Relaxed structures: amorphous Zr56Y44 oxynitride with 48% N

A learned potential made each cell by melting and quenching, and DFT then relaxed it at 0 K.

A cell of the glass, with its volume free (N28O31Y18Zr23), relaxed in r2SCAN+rVV10:
100
Lattice="11.2922 0 0 0 11.2922 0 0 0 11.2922" pbc="T T T"
Y 2.696 1.866 0.037
N 6.965 0.348 0.221
Zr 0.643 4.846 0.217
Y 11.163 10.693 0.17
O 2.521 5.904 0.328
N 7.486 3.065 0.413
Zr 7.89 8.047 0.357
Zr 5.449 10.324 0.426
O 9.99 4.206 0.648
O 1.374 9.065 0.795
Zr 8.48 1.392 1.111
N 4.774 2.444 1.054
N 5.377 5.552 1.13
O 1.656 3.398 1.412
Y 10.96 7.861 1.662
N 6.389 8.884 1.659
Zr 6.101 3.844 1.916
N 8.816 6.957 1.853
N 10.514 0.933 1.984
O 0.42 5.857 2.033
O 2.299 0.936 2.154
Zr 5.533 7.241 2.417
Zr 9.449 5.127 2.549
Y 2.779 5.515 2.489
N 4.729 10.9 2.508
Y 2.519 9.574 2.727
Zr 4.115 1.499 2.808
Zr 0.582 2.211 2.849
N 8.61 10.004 2.818
N 3.607 7.61 2.88
O 7.308 1.477 2.972
N 7.672 4.359 3.344
Zr 6.729 10.734 3.26
N 0.269 9.159 3.367
O 10.336 3.454 3.567
O 4.624 3.838 3.574
Zr 10.264 10.755 3.61
Y 8.571 7.948 3.977
O 1.735 4.287 4.119
O 10.004 6.236 4.237
N 6.46 7.335 4.283
Zr 8.367 2.665 4.406
N 0.707 1.129 4.619
O 3.763 1.629 4.885
O 9.21 0.769 5.015
N 2.698 9.651 5.04
Y 6.341 5.274 5.138
Y 4.829 8.736 5.174
Zr 3.347 3.927 5.33
Y 11.271 4.882 5.333
N 6.281 10.664 5.28
O 9.702 9.342 5.395
Zr 2.361 0.199 5.647
Y 0.502 8.651 5.618
N 4.134 5.741 5.665
N 7.059 2.98 5.907
O 9.829 3.278 6.108
Zr 10.754 1.393 6.302
Y 5.524 1.418 6.509
Y 8.278 10.581 6.5
O 0.638 10.644 6.732
O 1.722 4.094 6.919
O 7.605 5.686 6.943
O 4.217 3.16 7.039
N 0.137 6.689 7.023
N 4.957 8.309 7.316
Zr 8.171 3.88 7.487
Zr 3.908 6.593 7.506
N 3.246 0.565 7.589
O 9.495 0.825 7.832
O 0.801 1.784 7.756
Zr 2.687 2.604 8.19
N 8.393 9.238 8.253
Zr 0.586 5.331 8.449
Y 6.836 7.518 8.448
N 6.511 0.627 8.559
Y 4.76 10.242 8.584
Zr 1.525 10.787 8.644
O 5.243 5.941 8.806
N 9.833 4.158 8.895
O 2.557 6.096 8.952
Y 10.028 7.925 9.068
O 7.075 3.587 9.193
O 2.881 9.358 9.168
Y 10.697 2.075 9.436
O 0.297 9.363 9.469
Zr 7.875 10.771 9.592
O 4.026 2.951 9.773
O 1.327 3.587 9.859
N 8.134 6.637 10.126
N 6.309 9.239 10.123
N 1.132 0.709 10.234
N 0.112 6.41 10.221
Y 1.905 7.827 10.349
Zr 5.953 1.989 10.41
Zr 8.508 4.643 10.443
O 4.316 0.296 10.541
Y 4.231 5.086 10.488
O 9.445 0.681 10.641
O 9.605 9.015 11.23

A cell of the glass, with its volume free (N29O31Y19Zr23), relaxed in r2SCAN+rVV10:
102
Lattice="11.2942 0 0 0 11.2942 0 0 0 11.2942" pbc="T T T"
N 5.01 2.757 0.015
Zr 10.062 6.71 0.115
N 3.293 7.789 0.172
N 8.915 8.436 0.438
O 10.47 4.618 0.476
N 6.115 8.351 0.517
O 0.761 10.281 0.526
N 2.318 1.469 0.632
N 7.55 0.197 0.691
Y 0.737 3.004 0.695
Y 6.524 4.317 0.743
O 4.16 10.757 1.125
O 8.155 5.857 1.323
Y 1.896 6.244 1.335
Y 10.495 9.392 1.741
Zr 8.983 1.401 1.816
Zr 2.142 11.197 1.786
Y 3.704 2.917 1.868
Y 4.364 8.64 1.99
Zr 6.031 0.081 2.073
Zr 7.424 7.793 2.079
O 7.962 3.247 2.186
O 10.751 6.576 2.215
N 1.803 4.127 2.386
Zr 9.533 4.646 2.468
O 10.591 2.883 2.617
O 5.304 4.24 2.626
O 10.13 11.286 2.678
N 6.3 9.618 2.941
O 4.805 1.453 3.13
O 3.047 7.141 3.062
O 7.49 0.786 3.431
O 6.261 6.8 3.499
N 0.458 8.99 3.519
O 3.219 9.949 3.509
N 1.734 1.112 3.556
N 8.779 8.465 3.578
Zr 1.163 3.058 4.04
Y 6.502 2.798 4.143
Y 4.448 5.601 4.169
Zr 10.481 7.372 4.151
N 9.4 5.492 4.37
Zr 7.76 10.1 4.41
Zr 2.274 8.428 4.516
Y 0.013 11.042 4.562
Y 3.636 0.448 4.807
N 2.6 4.274 5.213
Y 7.539 6.846 5.349
O 0.892 6.965 5.347
N 8.266 2.907 5.623
N 11.016 2.669 5.674
O 5.333 1.597 5.787
N 5.549 4.359 5.753
N 9.329 10.877 5.762
N 3.668 7.334 5.867
N 6.791 9.069 6.006
O 1.334 9.781 5.986
Zr 9.739 4.388 6.102
O 9.5 7.799 6.272
Zr 9.346 1.458 6.609
N 2.443 1.618 6.632
Zr 3.925 3.231 6.594
Zr 2.237 5.81 6.558
N 4.047 10.49 6.773
Zr 4.843 8.657 6.985
O 8.016 5.436 7.094
O 0.242 4.949 7.213
Y 0.157 8.183 7.165
Y 6.974 3.45 7.368
Zr 0.909 2.819 7.459
Y 8.461 9.496 7.521
Zr 5.474 0.597 7.616
Zr 1.948 11.03 7.607
O 7.497 1.125 7.696
O 0.07 0.963 7.918
O 9.48 3.124 8.017
N 2.812 4.36 8.064
O 1.706 7.134 8.271
N 4.957 2.426 8.425
O 3.924 8.418 8.813
N 0.265 9.509 8.79
N 6.987 8.256 8.994
Y 7.621 6.123 9.104
Y 1.072 5.428 9.452
O 8.828 10.712 9.459
N 2.472 10.822 9.5
O 5.892 11.115 9.549
O 0.461 3.262 9.58
O 9.731 5.772 9.597
Zr 4.165 4.005 9.821
O 7.666 3.681 9.95
Zr 1.95 8.689 9.913
Y 11.039 0.003 9.959
Y 7.526 1.311 10.048
Zr 9.722 3.584 9.994
N 5.544 5.516 10.085
Zr 4.955 7.521 10.301
Y 4.016 0.704 10.551
Zr 7.496 9.496 10.651
N 0.624 7.21 10.943
O 2.503 4.641 11.012
N 9.76 1.843 11.155

A cell of the glass, with its volume free (N28O31Y18Zr23), relaxed in r2SCAN+rVV10:
100
Lattice="11.217 0 0 0 11.217 0 0 0 11.217" pbc="T T T"
O 5.591 7.097 0.108
Y 4.035 8.647 0.094
O 3.389 4.805 0.247
O 0.77 4.437 0.437
N 8.807 3.58 0.54
O 5.933 10.118 0.665
Y 9.995 5.6 0.754
Zr 6.878 3.139 1.025
Y 7.41 7.903 0.953
O 2.383 7.357 1.058
Y 4.246 0.61 1.528
Zr 1.012 9.158 1.483
Zr 10.021 2.259 1.586
Zr 2.259 3.309 1.551
N 8.973 0.472 1.665
N 2.89 10.028 1.75
Zr 4.886 5.592 1.875
O 11.058 7.51 1.99
O 6.298 1.524 2.192
O 8.279 6.281 2.191
Zr 6.98 10.797 2.314
N 0.664 2.471 2.564
N 6.333 4.199 2.768
O 8.178 9.16 2.773
O 0.267 10.409 2.823
O 3.353 2.008 2.87
N 3.2 4.769 2.858
N 5.119 7.309 3.015
Y 1.432 6.194 3.118
O 10.526 5.241 3.254
O 9.189 2.947 3.442
N 5.22 10.609 3.403
Y 9.52 7.488 3.5
Zr 3.947 8.902 3.508
Y 1.597 0.745 3.727
Zr 8.218 4.762 3.717
Y 9.612 10.736 3.859
O 1.899 8.137 4.044
Zr 6.228 2.317 4.166
Zr 0.139 3.406 4.469
N 7.545 0.697 4.642
Zr 3.273 3.801 4.782
N 10.686 1.104 4.986
O 10.382 8.914 5.003
N 1.489 4.986 5.182
N 8.211 6.371 5.159
N 1.931 2.278 5.421
Zr 5.881 10.521 5.444
N 7.309 3.627 5.471
Y 5.937 7.192 5.509
N 4.479 8.977 5.494
Zr 8.948 2.086 5.645
N 4.82 2.153 5.613
Zr 1.079 8.357 5.904
N 10.122 3.966 6.012
N 7.361 9.196 5.95
N 4.532 4.999 6.084
Zr 9.055 8.194 6.526
O 1.807 10.194 6.499
Zr 8.607 5.068 6.879
N 10.902 6.947 6.921
Y 3.141 1.202 7.003
O 2.488 7.451 6.959
Y 11.148 0.234 7.141
Zr 5.69 3.537 7.058
Zr 0.488 5.128 7.081
N 9.204 1.378 7.497
O 5.481 10.849 7.527
Zr 3.605 5.915 7.724
O 5.284 7.28 7.769
Y 3.876 9.038 7.775
Y 7.956 10.855 7.799
N 9.777 9.618 7.906
O 8.271 6.898 8.005
N 7.378 4.129 8.254
O 4.61 2.18 8.488
N 1.415 1.177 8.567
O 10.387 4.185 8.631
N 2.021 4.842 8.721
O 4.876 4.753 8.8
Y 8.784 2.708 9.32
Y 6.612 6.03 9.459
Y 9.797 7.829 9.466
O 3.219 7.38 9.556
Y 5.55 0.373 9.682
Y 0.797 3.117 9.696
N 3.615 10.363 9.789
N 7.822 0.566 9.854
Zr 4.282 3.406 10.212
Zr 1.934 0.215 10.257
O 0.109 6.799 10.504
Zr 1.971 6.127 10.557
O 8.417 6.537 10.697
O 10.555 1.635 10.766
O 8.868 9.113 11.005
O 0.406 10.155 11.009
Zr 9.397 11.037 10.951
N 2.665 2.045 11.108
O 5.406 1.979 11.138
O 5.878 4.5 11.2

A cell of the glass, with its volume free (N27O29Y17Zr22), relaxed in r2SCAN+rVV10:
95
Lattice="11.0972 0 0 0 11.0972 0 0 0 11.0972" pbc="T T T"
O 9.71 0.929 0.088
N 9.498 6.39 0.055
Zr 7.556 1.233 0.222
N 5.541 0.857 0.341
N 8.205 3.292 0.476
Zr 8.124 8.048 0.56
N 1.582 5.361 0.734
N 6.859 6.112 0.656
Zr 2.718 8.437 0.663
O 3.299 10.313 0.703
O 4.295 7.283 1.142
Zr 0.13 6.835 1.196
Zr 3.6 5.125 1.304
O 0.592 2.21 1.433
Zr 8.502 5.015 1.447
O 0.293 10.549 1.457
N 3.481 3.137 1.644
Y 2.507 0.98 1.892
N 7.969 0.196 2.029
Zr 9.942 0.909 2.193
O 7.03 8.509 2.29
Y 5.679 10.535 2.339
N 1.612 7.962 2.399
O 9.839 8.157 2.367
O 10.456 5.393 2.503
Y 0.966 3.894 2.721
Y 6.112 6.621 3.113
O 4.306 0.937 3.331
N 4.225 5.451 3.334
Zr 0.516 9.613 3.312
O 7.86 5.22 3.425
O 9.987 2.594 3.463
Zr 8.508 9.273 3.548
N 1.571 0.156 3.727
O 4.385 9.19 3.712
Y 4.513 3.128 3.859
Y 3.051 7.416 4.108
N 9.874 10.749 4.102
O 2.079 3.015 4.391
Y 10.585 6.534 4.42
O 6.874 10.061 4.387
O 6.834 2.689 4.571
O 1.633 5.868 4.711
Zr 8.571 3.707 4.797
Y 3.292 10.928 4.99
Y 0.297 1.583 5.132
O 8.869 7.885 5.09
O 0.466 8.453 5.074
Y 7.708 0.739 5.273
O 10.593 4.535 5.28
O 6.083 7.125 5.337
Y 5.537 9.177 5.882
O 5.457 0.46 6.048
Zr 2.191 4.431 6.027
O 3.348 8.809 6.083
N 9.319 2.166 6.228
O 1.817 0.602 6.447
N 4.042 3.443 6.47
Zr 10.069 9.073 6.544
N 8.304 4.873 6.591
Zr 7.45 6.624 6.778
O 0.954 3.142 7.02
N 8.703 10.526 7.049
Zr 5.03 1.905 7.416
Zr 10.147 4.177 7.38
N 2.739 5.743 7.695
N 8.805 7.814 7.802
Y 2.412 8.046 7.844
O 5.851 9.476 7.995
Zr 9.274 1.2 8.12
N 0.307 8.76 8.106
Zr 1.818 1.598 8.169
Zr 4.665 4.919 8.159
N 6.226 6.206 8.5
N 3.762 1.056 8.814
N 5.796 3.195 8.834
N 11.086 5.454 8.791
Zr 7.743 9.503 8.785
N 9.242 3.127 8.897
N 0.096 0.934 8.968
Zr 10.271 7.377 9.217
O 7.655 0.455 9.335
Y 7.559 4.392 9.556
Zr 1.866 5.104 9.659
O 1.859 3.114 9.754
O 3.616 8.326 9.758
Y 4.819 10.349 9.9
N 4.06 5.08 10.224
N 9.241 9.066 10.256
Zr 5.456 7.019 10.427
Y 11.016 10.273 10.398
N 6.496 8.787 10.537
Y 4.324 2.574 10.555
Y 10.729 2.758 10.553
O 0.914 8.058 10.729

A cell of the glass, with its volume free (N27O29Y17Zr22), relaxed in r2SCAN+rVV10:
95
Lattice="11.0254 0 0 0 11.0254 0 0 0 11.0254" pbc="T T T"
Zr 1.597 6.363 0.036
O 9.528 9.859 0.081
N 7.433 1.557 0.443
Y 3.421 9.313 0.386
N 1.479 10.53 0.423
O 10.845 5.403 0.525
N 2.457 2.294 0.631
O 5.033 4.095 0.698
Zr 0.537 3.508 0.764
Y 7.732 8.77 0.887
N 5.548 10.179 0.949
Zr 5.978 5.966 1.166
O 10.617 1.625 1.299
Zr 10.921 8.987 1.346
O 4.203 7.302 1.367
N 2.18 4.967 1.552
Zr 8.642 3.131 1.789
Zr 1.355 0.826 2.096
Zr 3.61 3.279 2.113
Zr 6.582 0.729 2.159
N 1.543 7.872 2.286
N 7.321 4.627 2.448
N 9.551 7.896 2.508
N 10.422 3.809 2.605
N 6.63 7.411 2.576
O 7.804 10.214 2.653
Y 10.948 6.006 2.906
Zr 3.065 6.435 2.896
Y 5.2 8.976 2.912
O 0.146 10.371 2.938
N 5.146 2.099 3.007
O 2.93 10.514 3.037
O 7.931 2.007 3.311
N 2.35 2.233 3.554
Zr 7.882 6.207 3.639
O 4.094 4.798 3.717
Zr 1.88 9.049 4.009
Y 9.3 9.573 4.025
O 5.556 10.687 4.198
Zr 3.9 1 4.307
Zr 6.482 3.445 4.291
N 3.669 7.975 4.316
O 1.63 5.89 4.396
Y 10.059 3.287 4.835
N 9.643 5.803 4.914
N 6.611 5.419 5.012
Zr 2.733 4.159 5.234
O 0.236 9.347 5.301
O 4.426 2.619 5.69
N 7.886 3.104 5.753
Y 4.948 6.635 5.753
O 8.021 9.845 5.874
O 0.88 4.043 6.001
Y 5.736 9.761 6.179
N 3.548 10.939 6.294
N 10.507 1.652 6.36
Y 0.218 6.294 6.41
Y 8.075 5.172 6.738
N 3.489 5.266 6.725
Zr 0.144 10.881 6.78
Y 8.209 1.173 6.85
O 6.968 7.412 7.025
Zr 4.428 1.543 7.427
N 1.621 7.945 7.435
N 6.113 0.367 7.513
N 4.511 8.042 7.709
Zr 8.336 8.947 7.779
Zr 3.036 9.549 7.807
O 10.108 4.91 7.91
Y 0.574 3.318 8.05
N 9.651 10.456 8.119
O 9.664 7.515 8.192
Zr 2.992 6.582 8.275
N 1.363 10.746 8.418
O 2.755 2.368 8.475
N 7.183 5.039 8.802
O 8.25 1.935 8.853
Zr 6.196 6.901 9.026
Y 0.25 8.859 9.101
O 5.335 2.367 9.285
N 1.786 5.113 9.449
O 7.069 9.083 9.381
O 3.833 10.731 9.54
O 4.539 5.997 9.74
Zr 7.172 3.237 9.841
Y 6.057 0.104 9.891
O 0.302 2.204 9.912
Y 3.724 3.876 9.943
Y 9.346 5.843 9.918
Zr 2.041 0.9 9.964
O 2.451 8.006 9.989
Y 9.553 0.893 10.383
O 8.965 3.78 10.835
O 10.935 7.611 10.792
N 7.264 6.765 10.879
